Relaxed structures: amorphous Si79P11Li10 oxide

A learned potential made each cell by melting and quenching, and DFT then relaxed it at 0 K.

A cell of the glass, with its volume free (Li4O66P4Si27), relaxed in r2SCAN+rVV10:
101
Lattice="11.226 0 0 0 11.226 0 0 0 11.226" pbc="T T T"
Si 2.544 2.63 0.098
O 6.19 3.208 0.135
O 2.133 4.242 0.425
O 0.152 6.254 0.445
O 9.193 11.224 0.613
O 6.167 7.802 0.679
Si 7.619 10.887 0.842
O 8.761 7.202 0.933
O 0.407 10.272 0.899
P 4.753 8.493 1.015
Si 0.915 4.983 1.147
O 3.135 1.81 1.291
O 8.568 2.852 1.267
O 10.962 3.904 1.299
Si 6.971 2.559 1.394
O 6.824 0.922 1.467
O 3.89 7.453 1.64
Si 7.499 7.991 1.587
Si 10.429 11.144 1.64
Li 4.191 0.39 1.713
O 7.72 9.57 1.74
O 4.906 9.819 1.676
Si 10.002 2.86 2.025
O 10.756 1.426 2.058
O 1.496 5.669 2.546
Li 3.63 6.023 2.769
O 6.455 3.057 2.852
O 0.606 8.161 2.991
O 10.178 10.255 2.968
O 10.206 5.979 3.11
O 7.147 7.492 3.072
Si 0.455 6.596 3.444
O 9.774 3.363 3.547
O 5.506 5.376 3.699
Si 0.073 9.47 3.826
O 7.923 5.172 3.917
Si 5.778 3.795 4.118
Si 9.485 4.865 4.065
Si 6.813 6.309 4.076
O 1.217 10.577 4.186
O 4.319 3.159 4.373
O 3.425 9.315 4.519
O 3.476 0.76 4.575
O 0.637 6.449 5.005
Si 2.626 10.68 4.973
O 10.699 8.876 5.192
O 4.027 6.746 5.434
Si 3.963 2.023 5.47
O 6.503 3.714 5.612
O 9.864 5.004 5.596
O 6.654 6.919 5.573
Si 3.399 8.239 5.715
O 1.958 8.106 6.347
O 5.31 1.624 6.351
O 1.201 4.604 6.354
Si 11.147 5.605 6.405
Si 5.317 7.074 6.445
O 2.831 2.567 6.462
Si 0.345 8.378 6.478
O 2.603 10.656 6.595
O 4.71 8.599 6.724
Si 6.451 2.689 6.907
O 8.021 2.265 7.21
O 10.958 7.075 7.179
Si 2.167 3.782 7.302
O 0.337 9.687 7.41
Li 4.731 10.366 7.534
O 3.331 4.757 7.828
O 10.516 4.872 7.946
O 8.094 5.729 7.919
O 5.33 6.317 7.86
Si 1.621 10.462 8.027
O 6.399 10.914 8.213
O 1.543 0.816 8.283
O 5.947 3.25 8.375
Si 8.837 2.267 8.64
O 1.309 3.308 8.555
O 10.366 1.792 8.744
Li 6.593 5.15 8.738
P 9.23 5.168 8.675
Si 4.135 5.68 8.84
O 2.814 9.541 8.764
Si 0.737 1.925 9.121
O 8.778 3.778 9.32
O 3.183 6.897 9.356
P 6.645 0.378 9.492
O 7.965 1.244 9.568
O 0.562 10.36 9.681
O 5.516 1.299 9.932
O 5.019 4.87 9.916
O 9.496 6.079 9.924
Si 3.013 8.406 9.893
Si 5.227 3.084 9.977
O 3.625 2.811 10.096
O 6.929 10.552 10.623
O 1.146 1.95 10.686
O 4.311 8.801 10.743
O 10.467 8.496 10.753
P 0.474 9.437 10.825
O 1.707 8.504 10.909
Si 10.022 6.951 11.17

A cell of the glass, with its volume free (Li3O65P3Si28), relaxed in r2SCAN+rVV10:
99
Lattice="11.5563 0 0 0 11.5563 0 0 0 11.5563" pbc="T T T"
O 10.007 7.869 0.107
Si 1.591 2.57 0.256
O 5.042 5.562 0.254
O 1.407 0.951 0.544
O 11.39 10.238 0.533
O 7.01 9.078 0.593
Si 11.448 0.281 0.683
O 0.183 3.212 0.777
P 4.115 6.593 0.775
O 5.907 11.434 0.902
O 9.293 2.768 1.135
O 2.819 3.229 1.069
Si 10.588 8.941 1.206
O 2.794 5.909 1.421
Li 6.326 6.249 1.604
O 4.716 7.581 1.706
Li 1.627 7.572 1.831
O 9.26 9.615 1.903
Si 7.751 9.094 2.048
O 10.709 0.703 2.09
Si 2.932 4.407 2.205
O 11.48 8.128 2.197
Si 9.811 1.999 2.524
Si 5.78 11.173 2.49
O 7.72 7.613 2.685
O 4.306 10.469 2.664
O 2.208 9.086 2.889
O 4.304 4.44 2.995
O 6.905 10.121 2.988
O 1.598 4.28 3.117
O 5.908 0.957 3.318
O 8.51 1.574 3.379
O 10.789 2.904 3.427
O 6.254 5.792 3.46
P 3.41 9.601 3.562
Li 0.461 8.884 3.74
O 6.623 3.368 3.87
Si 7.058 1.856 4.044
Si 0.299 3.952 4.015
Si 7.291 6.856 4.087
O 11.041 5.327 4.209
O 4.228 8.454 4.193
Si 5.456 4.455 4.26
O 3.009 10.544 4.733
O 8.649 6.311 4.771
O 10.903 7.731 5.079
O 6.637 7.976 5.089
O 4.32 3.605 5.234
Si 10.188 6.239 5.196
O 0.788 3.446 5.466
O 7.078 1.419 5.615
Si 5.135 8.314 5.557
O 6.102 5.184 5.71
O 0.676 9.78 5.909
O 4.556 0.665 5.951
O 0.937 0.919 6.128
Si 3.782 10.848 6.163
O 4.908 9.707 6.332
Si 11.332 8.525 6.42
O 4.534 7.152 6.473
Si 1.191 2.446 6.65
Si 5.898 1.211 6.698
Si 4.148 3.427 6.828
O 10.348 5.772 6.76
Si 1.043 11.059 6.894
Si 5.399 5.862 6.98
O 2.709 2.737 7.126
O 9.993 9.138 7.082
O 2.614 10.898 7.273
O 5.387 2.543 7.434
O 0.541 7.519 7.443
O 4.311 4.848 7.622
O 6.306 0.113 7.788
O 0.235 2.596 7.953
Si 11.267 6.231 8.042
O 6.582 6.423 7.952
O 7.014 9.094 8.127
O 11.525 10.976 8.121
Si 10.092 10.217 8.304
O 8.776 11.144 8.26
O 0.619 5.039 8.645
Si 7.253 10.654 8.561
Si 6.791 7.684 8.921
O 3.219 8.845 9.07
Si 0.351 3.547 9.254
O 10.376 6.74 9.273
O 10 9.356 9.65
O 5.43 7.752 9.816
O 8.031 7.502 9.923
O 10.48 3.533 10.098
Si 9.599 7.857 10.123
O 6.897 10.746 10.131
O 1.559 2.995 10.219
P 4.087 8.47 10.165
O 4.607 9.666 11.049
O 10.595 1.121 11.102
O 3.372 7.445 11.151
Si 6.111 10.214 11.418
Si 10.41 2.71 11.502

A cell of the glass, with its volume free (Li4O66P4Si27), relaxed in r2SCAN+rVV10:
101
Lattice="11.0135 0 0 0 11.0135 0 0 0 11.0135" pbc="T T T"
O 0.244 2.595 0.313
O 9.134 1.076 0.404
O 6.472 1.44 0.416
Si 9.375 7.519 0.431
O 1.942 6.396 0.659
O 4.829 10.517 0.66
P 2.646 5.067 1.126
O 5.727 8.181 1.079
Si 10.495 1.487 1.218
O 8.255 8.407 1.159
O 0.462 0.237 1.422
P 5.801 0.451 1.402
O 6.781 5.152 1.36
O 4.05 5.269 1.446
O 10.664 7.329 1.422
O 1.792 9.001 1.491
Si 1.239 7.515 1.658
Li 5.291 6.504 2.045
O 6.937 10.629 1.981
O 5.015 1.231 2.422
O 1.805 4.525 2.363
Si 7.676 9.202 2.426
Si 1.471 10.368 2.355
O 10.011 2.087 2.636
O 2.809 0.119 2.715
Si 7.235 5.114 2.927
O 8.46 6.233 2.912
O 1.627 6.978 3.148
O 9.011 9.768 3.146
O 8.001 3.709 3.203
O 6.677 8.535 3.529
Si 1.289 5.469 3.613
O 0.598 9.84 3.629
Si 8.904 2.509 3.736
Si 4.045 0.665 3.802
O 10.737 5.233 3.824
O 5.985 5.474 3.793
O 7.895 1.303 4.107
Si 9.52 6.279 4.107
O 4.545 10.107 4.106
Si 10.183 9.338 4.16
O 10.189 7.723 4.326
O 2.912 1.623 4.573
Si 5.803 9.282 4.699
O 5.303 1.374 4.859
O 2.043 5.188 5.001
O 9.686 2.896 5.098
Si 6.791 0.904 5.225
Li 5.557 4.719 5.402
O 8.673 5.843 5.417
O 6.842 10.307 5.397
O 0.516 0.905 5.554
O 9.825 9.924 5.611
O 5.305 8.275 5.836
Si 1.97 1.667 5.86
Si 10.669 2.177 6.14
O 3.661 3.754 6.234
P 2.933 5.033 6.249
O 3.895 6.244 6.163
O 1.065 3.012 6.379
O 7.268 1.478 6.683
Si 9.05 6.264 6.926
Si 4.607 7.467 7.022
O 8.882 7.874 7.028
O 2.716 1.017 7.113
O 10.523 5.577 7.106
Si 9.537 9.345 7.076
Li 5.14 2.828 7.235
O 6.063 4.385 7.177
O 9.799 1.83 7.476
O 2.101 5.334 7.51
Si 8.4 1.056 7.768
O 3.466 8.311 7.817
O 8.642 10.47 7.825
O 10.936 9.098 7.858
O 5.68 6.86 8.038
O 8.123 5.685 8.072
Si 0.631 5.375 8.235
Si 6.515 5.446 8.231
Si 3.269 1.19 8.629
O 4.712 1.809 8.713
O 0.573 6.711 9.109
O 3.434 10.66 9.129
Li 5.842 0.386 9.234
O 7.747 1.46 9.203
O 0.512 4.076 9.175
Si 0.231 8.287 9.218
Si 3.102 9.108 9.193
O 2.089 1.932 9.502
O 1.605 8.93 9.732
O 6.435 5.14 9.829
O 6.28 9.581 9.926
Si 1.291 3.112 10.226
O 9.968 8.395 10.201
O 4.033 8.491 10.383
Si 7.934 1.908 10.744
O 8.171 3.483 10.902
O 8.77 6.101 10.93
O 2.4 4.051 11.009
Si 7.553 5.005 10.975
P 5.351 9.066 10.967

A cell of the glass, with its volume free (Li4O66P4Si27), relaxed in r2SCAN+rVV10:
101
Lattice="11.2177 0 0 0 11.2177 0 0 0 11.2177" pbc="T T T"
Si 9.114 10.085 0.033
O 10.727 10.054 0.163
O 8.492 0.329 0.303
Si 0.667 8.907 0.3
O 11.063 7.487 0.501
O 8.865 2.895 0.835
O 0.253 2.883 0.976
Si 10.176 3.847 1.001
Li 5.487 0.341 1.077
O 8.448 9.014 1.062
O 1.874 0.854 1.444
Si 8.43 1.465 1.441
O 6.449 7.238 1.444
O 1.688 9.409 1.441
O 4.086 4.942 1.482
O 4.126 10.746 1.941
O 6.888 1.578 2.016
Si 2.562 10.688 2.001
Si 1.252 2.205 2.059
Si 7.765 8.016 2.108
O 2.321 3.323 2.502
O 10.088 4.535 2.455
O 8.675 6.749 2.464
O 9.352 0.934 2.659
Si 3.024 4.734 2.751
O 2.043 6.027 2.82
Li 5.665 5.503 3.037
O 0.482 1.779 3.417
Si 9.614 5.781 3.351
O 7.416 8.864 3.432
Si 6.402 1.507 3.589
O 10.943 10.394 3.713
O 2.296 10.584 3.656
Si 10.514 0.762 3.78
O 10.865 6.638 3.82
O 6.137 11.115 3.825
O 5.076 2.352 3.867
O 4.148 4.778 3.869
Li 4.158 11.083 3.95
Si 1.224 6.609 4.123
O 1.483 8.207 4.36
Si 1.091 9.778 4.38
O 7.615 1.964 4.538
O 8.81 5.234 4.618
Si 7.013 9.953 4.561
O 6.284 4.56 4.652
Si 4.852 3.598 5
O 10.011 1.243 5.257
O 1.542 5.578 5.301
O 8.189 10.735 5.35
Si 7.486 5.196 5.525
Si 8.449 1.104 5.647
O 3.338 3.507 5.686
O 6.22 9.167 5.704
O 4.336 0.385 5.754
O 7.038 6.707 5.867
O 0.933 10.267 5.917
Si 2.574 4.799 6.348
O 5.616 2.933 6.404
O 3.795 5.949 6.426
Si 6.584 7.979 6.742
O 7.798 4.322 6.844
P 3.843 0.196 7.104
O 7.935 1.677 7.072
Si 6.954 2.991 7.285
O 3.114 10.044 7.328
Si 1.471 9.876 7.36
O 2.741 1.276 7.538
O 5.224 7.821 7.565
O 1.941 4.533 7.735
O 1.089 8.372 7.714
Si 4.294 6.535 7.825
O 7.823 8.264 7.753
O 4.907 0.278 8.233
O 5.325 5.452 8.477
O 0.985 11.017 8.457
O 3.071 6.988 8.773
P 1.89 1.021 8.881
O 6.635 3.199 8.886
Si 1.591 7.523 9.026
Si 8.121 8.188 9.332
O 1.154 2.17 9.372
Li 1.416 4.129 9.368
O 0.464 6.412 9.379
Si 5.889 4.432 9.585
O 9.198 7.067 9.807
O 8.677 9.641 9.763
P 4.552 11.188 9.831
O 2.963 0.456 9.861
O 6.738 7.854 10.113
O 4.597 9.755 10.095
O 1.562 8.657 10.194
O 4.533 4.032 10.451
Si 10.533 6.483 10.525
O 5.319 0.975 10.594
O 6.756 5.291 10.699
O 2.32 5.153 10.905
O 4.52 6.53 10.968
O 10.243 4.99 11.076
Si 6.151 6.767 11.115
P 3.753 5.167 11.199

A cell of the glass, with its volume free (Li2O65P4Si27), relaxed in r2SCAN+rVV10:
98
Lattice="11.1371 0 0 0 11.1371 0 0 0 11.1371" pbc="T T T"
O 0.951 1.103 0.021
O 1.543 9.661 0.009
O 3.478 3.726 0.417
Si 10.906 7.62 0.436
O 4.948 10.972 0.355
O 9.945 6.328 0.758
O 1.274 7.163 0.828
O 8.811 10.544 0.793
Si 1.438 10.966 0.909
P 6.216 6.39 1.266
O 5.451 5.089 1.485
O 10.322 8.613 1.564
Si 3.919 4.497 1.73
Si 4.383 0.125 1.824
O 2.772 0.217 1.752
O 7.59 6.18 1.828
Si 9.902 10.123 1.908
O 3.026 5.748 2.007
O 5.555 7.543 2.027
O 0.216 10.888 2.033
O 9.406 4.233 2.134
Si 9.187 5.837 2.088
Si 2.098 7.023 2.164
O 5.087 1.414 2.513
O 3.093 8.193 2.677
O 4.919 10.035 2.712
O 9.854 1.918 3.071
O 3.972 3.637 3.087
Si 4.622 8.524 3.067
Li 0.543 1.292 3.299
P 10.035 3.368 3.321
O 0.992 6.744 3.325
O 9.174 10.169 3.324
Si 5.126 2.6 3.587
O 0.296 3.81 3.59
O 9.336 6.491 3.561
O 6.558 3.368 3.655
Li 2.033 3.515 4.327
O 2.123 1.491 4.364
O 9.081 3.863 4.511
O 4.995 8.38 4.624
P 1.348 6.444 4.822
Si 8.971 9.663 4.823
Si 7.587 3.358 4.927
O 7.481 9.01 4.892
O 2.362 5.398 4.968
O 4.821 2.164 5.107
Si 9.726 6.839 5.102
O 9.968 8.435 5.187
O 1.708 7.841 5.324
O 7.663 1.832 5.407
O 11.127 6.09 5.469
Si 6.213 8.435 5.726
Si 2.09 0.754 5.757
O 2.13 10.274 5.788
O 9.281 10.905 5.802
O 7.072 4.373 6.078
O 6.254 6.874 6.135
O 8.755 6.349 6.285
Si 8.6 1.077 6.485
O 0.757 1.211 6.544
O 3.425 3.66 6.488
P 4.335 2.371 6.579
Si 1.995 8.874 6.561
O 3.361 1.179 6.771
Si 7.302 5.82 6.751
O 9.646 2.216 7.021
O 0.895 3.829 7.144
O 3.437 8.336 7.127
O 6.279 9.294 7.108
Si 0.097 2.405 7.376
O 7.605 0.472 7.588
O 5.401 2.486 7.559
Si 2.387 4.319 7.612
O 0.943 8.689 7.749
O 2.543 5.912 7.831
Si 6.788 10.366 8.216
O 7.094 5.809 8.378
Si 3.256 7.301 8.373
O 0.33 2.18 8.942
O 4.752 6.938 8.873
O 5.439 10.901 8.931
O 2.86 3.621 9.007
O 0.755 10.651 9.063
Si 5.865 5.95 9.423
O 7.794 9.877 9.442
Si 1.11 9.061 9.479
O 2.478 8.062 9.556
Si 0.149 0.823 9.772
O 5.255 4.526 9.808
O 9.679 0.642 9.884
O 4.659 1.986 10.144
Si 4.065 3.45 10.053
O 10.933 8.173 10.062
Si 5.554 0.677 10.26
Si 8.372 11.059 10.46
O 7.126 0.973 10.583
O 6.332 6.656 10.894

A cell of the glass, with its volume free (Li4O66P4Si27), relaxed in r2SCAN+rVV10:
101
Lattice="11.6773 0 0 0 11.6773 0 0 0 11.6773" pbc="T T T"
O 4.208 4.618 0.008
O 4.437 1.997 0.117
O 0.867 8.381 0.079
O 2.569 10.345 0.206
Li 9.607 5.156 0.28
O 2.258 6.302 0.443
O 7.382 1.65 0.531
Si 2.683 4.767 0.544
O 10.078 1.216 0.604
O 6.515 6.879 0.655
O 8.493 8.389 0.981
Si 7.069 0.152 1.097
Si 1.597 9.418 1.102
O 5.534 0.129 1.619
Si 4.607 1.458 1.633
Li 9.216 2.433 1.824
O 9.258 4.366 1.917
O 0.572 10.302 1.96
O 2.729 4.372 2.113
Li 5.679 6.185 2.078
O 2.48 8.564 2.206
O 3.207 1.122 2.349
O 8.059 11.625 2.329
O 5.412 2.609 2.449
Si 8.932 8.196 2.546
O 10.527 8.474 2.714
O 6.842 4.783 2.939
O 4.43 7.17 3.018
Si 8.485 5.136 3.059
O 8.565 6.739 3.072
Si 11.328 9.802 3.198
P 3.088 7.674 3.324
Si 6.448 3.288 3.457
O 8.188 9.307 3.474
O 7.88 2.467 3.605
Si 2.241 4.875 3.572
O 2.074 6.51 3.571
Si 8.648 10.857 3.611
O 10.264 10.955 3.565
O 0.778 4.254 3.829
Si 2.674 0.97 3.873
O 1.204 1.62 4.006
O 10.507 2.536 4.311
O 2.639 11.099 4.297
O 0.568 9.493 4.494
Si 0.387 2.887 4.601
O 8.877 4.6 4.592
O 3.029 8.549 4.611
Si 9.009 2.993 4.719
O 3.309 4.361 4.673
O 3.695 1.742 4.857
O 5.759 3.385 4.908
O 8.183 11.529 4.983
Si 2.055 9.801 5.053
Si 4.214 3.195 5.352
O 8.672 2.239 6.104
O 0.806 3.149 6.141
Si 8.329 0.665 6.363
O 2.085 10.014 6.639
O 6.873 0.607 7.027
O 4.211 3.184 6.953
O 1.62 6.626 7.149
O 9.448 11.67 7.329
Si 0.873 2.712 7.696
O 11.223 1.807 7.863
O 2.228 1.841 7.986
Si 1.484 10.004 8.144
Si 3.79 2.23 8.192
O 10.932 6.725 8.214
P 0.711 7.016 8.23
O 0.226 11.016 8.229
Si 10.69 0.365 8.294
O 4.666 0.859 8.324
Si 6.214 0.408 8.468
O 0.868 8.591 8.562
O 0.828 3.903 8.774
O 6.528 10.571 8.96
O 2.654 10.42 9.205
O 4.077 3.129 9.497
O 6.956 1.348 9.553
Li 10.009 6.167 9.683
O 1.254 6.5 9.695
O 10.113 0.468 9.848
Si 0.389 3.93 10.354
O 9.023 2.644 10.478
O 3.13 8.167 10.484
O 7.154 8.481 10.512
Si 3.318 9.772 10.542
Si 6.449 9.94 10.454
O 11.522 2.346 10.558
Si 7.431 2.316 10.729
O 6.405 3.557 10.766
O 10.93 4.913 10.764
O 4.878 10.035 10.78
P 10.21 1.644 10.881
Si 4.788 3.333 10.917
Si 1.829 7.319 10.948
O 8.656 6.541 10.983
O 1.708 3.866 11.321
P 7.673 7.466 11.626
O 7.254 10.808 11.556
